Relaxed structures: Ba3Au4

One point defect at a time was put into Ba3Au4: Ba vacancy; Au vacancy (site 2 of 3); Au vacancy (site 3 of 3). The perfect cell has 28 atoms. Its lattice was held, and the atoms relaxed.

Ba3Au4 (R-3), relaxed in r2SCAN:
{"group": "R-3", "cell": {"a": 15.026, "c": 6.594}, "sites": [["Au", "3a", 0, 0, 0], ["Au", "3b", 0, 0, 0.5], ["Au", "18f", 0.053, 0.6071, 0.3921], ["Ba", "18f", 0.0445, 0.8369, 0.2394]]}

Ba3Au4 (R-3), relaxed in PBEsol:
{"group": "R-3", "cell": {"a": 14.808, "c": 6.388}, "sites": [["Au", "3a", 0, 0, 0], ["Au", "3b", 0, 0, 0.5], ["Au", "18f", 0.0495, 0.6066, 0.3958], ["Ba", "18f", 0.0474, 0.8389, 0.24]]}

A neutral Ba vacancy in Ba3Au4 (R-3), 28-atom cell, relaxed in r2SCAN:
27
Lattice="-7.513 4.3376 -4.3958 0 8.6752 4.3958 7.513 4.3376 -4.3958" pbc="T T T"
Au 0.35 8.753 -4.792
Au 0.969 12.493 -4.155
Au 2.51 5.534 -4.095
Au -3.919 7.936 -4.031
Ba -0.921 5.925 -3.788
Ba -1.969 10.722 -3.681
Au -3.858 5.122 -2.754
Ba -6.732 6.802 -2.806
Ba 1.708 15.416 -2.777
Ba 5.003 3.896 -2.678
Au -1.244 13.749 -2.651
Au 4.943 7.346 -2.539
Au 1.383 3.677 -1.892
Au -0.399 8.557 -1.88
Au -4.902 10.029 -1.904
Ba 6.709 10.244 -1.719
Ba -2.046 2.383 -1.572
Ba -4.656 13.592 -1.64
Au 4.074 12.395 -1.475
Ba 2.023 6.744 -0.864
Ba 1.093 11.286 -0.827
Au -0.796 5.083 -0.468
Ba -3.193 7.616 -0.389
Au -2.616 11.325 -0.412
Au 3.973 9.496 -0.268
Au -0.166 8.755 0.985
Au -0.1 8.735 3.902

A neutral Ba vacancy in Ba3Au4 (R-3), 28-atom cell, relaxed in PBEsol:
27
Lattice="-7.4041 4.2747 -4.2588 0 8.5495 4.2588 7.4041 4.2747 -4.2588" pbc="T T T"
Au 0.435 8.671 -4.539
Au 0.976 12.29 -4.01
Au 2.556 5.468 -3.938
Au -3.9 7.823 -3.837
Ba -0.854 5.823 -3.669
Ba -1.97 10.556 -3.594
Au -3.781 5.024 -2.792
Ba -6.67 6.687 -2.728
Ba 1.683 15.203 -2.698
Au -1.262 13.487 -2.56
Ba 4.942 3.819 -2.541
Au 4.81 7.317 -2.508
Au 1.422 3.675 -1.813
Au -0.452 8.426 -1.805
Au -4.767 9.851 -1.767
Ba -4.651 13.433 -1.668
Ba 6.702 10.073 -1.644
Ba -2.068 2.346 -1.534
Au 4.078 12.163 -1.382
Ba 1.983 6.685 -0.825
Ba 1.067 11.14 -0.826
Au -0.778 4.96 -0.443
Ba -3.196 7.337 -0.357
Au 3.948 9.357 -0.378
Au -2.565 11.361 -0.442
Au -0.275 8.644 0.949
Au -0.151 8.608 3.778

A neutral Au vacancy (site 2 of 3) in Ba3Au4 (R-3), 28-atom cell, relaxed in r2SCAN:
{"group": "R-3", "cell": {"a": 15.026, "c": 13.187}, "sites": [["Au", "3a", 0, 0, 0], ["Au", "6c", 0, 0, 0.2322], ["Au", "18f", 0.0534, 0.4488, 0.0575], ["Au", "18f", 0.0538, 0.4451, 0.5527], ["Ba", "18f", 0.0444, 0.2045, 0.6353], ["Ba", "18f", 0.0461, 0.2127, 0.1283]]}

A neutral Au vacancy (site 2 of 3) in Ba3Au4 (R-3), 28-atom cell, relaxed in PBEsol:
{"group": "R-3", "cell": {"a": 14.808, "c": 12.776}, "sites": [["Au", "3a", 0, 0, 0], ["Au", "6c", 0, 0, 0.2295], ["Au", "18f", 0.0495, 0.4447, 0.0549], ["Au", "18f", 0.0501, 0.4425, 0.5506], ["Ba", "18f", 0.0462, 0.2034, 0.6343], ["Ba", "18f", 0.0496, 0.2144, 0.1277]]}

A neutral Au vacancy (site 3 of 3) in Ba3Au4 (R-3), 28-atom cell, relaxed in r2SCAN:
27
Lattice="-7.513 4.3376 -4.3958 0 8.6752 4.3958 7.513 4.3376 -4.3958" pbc="T T T"
Au -0.04 8.643 -8.356
Au -0.067 8.667 -5.458
Au 2.413 5.731 -4.032
Au 1.382 12.223 -3.972
Au -3.684 8.025 -3.948
Ba 2.881 9.193 -3.855
Ba -0.953 5.851 -3.794
Ba -1.885 11.081 -3.717
Ba 4.561 3.8 -2.758
Ba -6.549 7.152 -2.783
Ba 2.008 15.141 -2.823
Au -3.809 5.076 -2.66
Au 5.079 7.268 -2.554
Au -0.022 8.675 -2.553
Au 1.147 3.685 -1.88
Au -4.913 10.163 -1.873
Au 3.745 12.212 -1.871
Ba 6.636 10.453 -1.558
Ba -1.811 2.027 -1.501
Ba -4.953 13.553 -1.517
Ba 1.883 6.606 -0.705
Ba -2.706 8.105 -0.713
Ba 0.915 11.235 -0.648
Au 3.748 9.499 -0.362
Au -1.152 4.987 -0.329
Au -2.595 11.559 -0.313
Au -0.032 8.641 1.002

A neutral Au vacancy (site 3 of 3) in Ba3Au4 (R-3), 28-atom cell, relaxed in PBEsol:
27
Lattice="-7.4041 4.2747 -4.2588 0 8.5495 4.2588 7.4041 4.2747 -4.2588" pbc="T T T"
Au -0.043 8.514 -8.354
Au -0.053 8.554 -5.457
Au 2.453 5.711 -3.868
Au 1.366 12.131 -3.877
Ba -0.855 5.721 -3.766
Au -3.61 7.852 -3.774
Ba 2.815 9.174 -3.743
Ba -1.903 10.866 -3.614
Ba -6.484 7.013 -2.764
Ba 1.977 14.994 -2.756
Ba 4.521 3.749 -2.697
Au -3.633 5.069 -2.552
Au -0.042 8.518 -2.622
Au 4.864 7.166 -2.478
Au 1.155 3.68 -1.815
Au -4.8 9.924 -1.77
Au 3.609 12.035 -1.762
Ba -4.708 13.43 -1.455
Ba -1.935 2.094 -1.43
Ba 6.545 10.092 -1.45
Ba 1.758 6.585 -0.622
Ba -2.528 7.985 -0.612
Ba 0.837 10.935 -0.575
Au -1.17 4.922 -0.373
Au 3.679 9.344 -0.41
Au -2.571 11.364 -0.32
Au -0.035 8.506 1.43
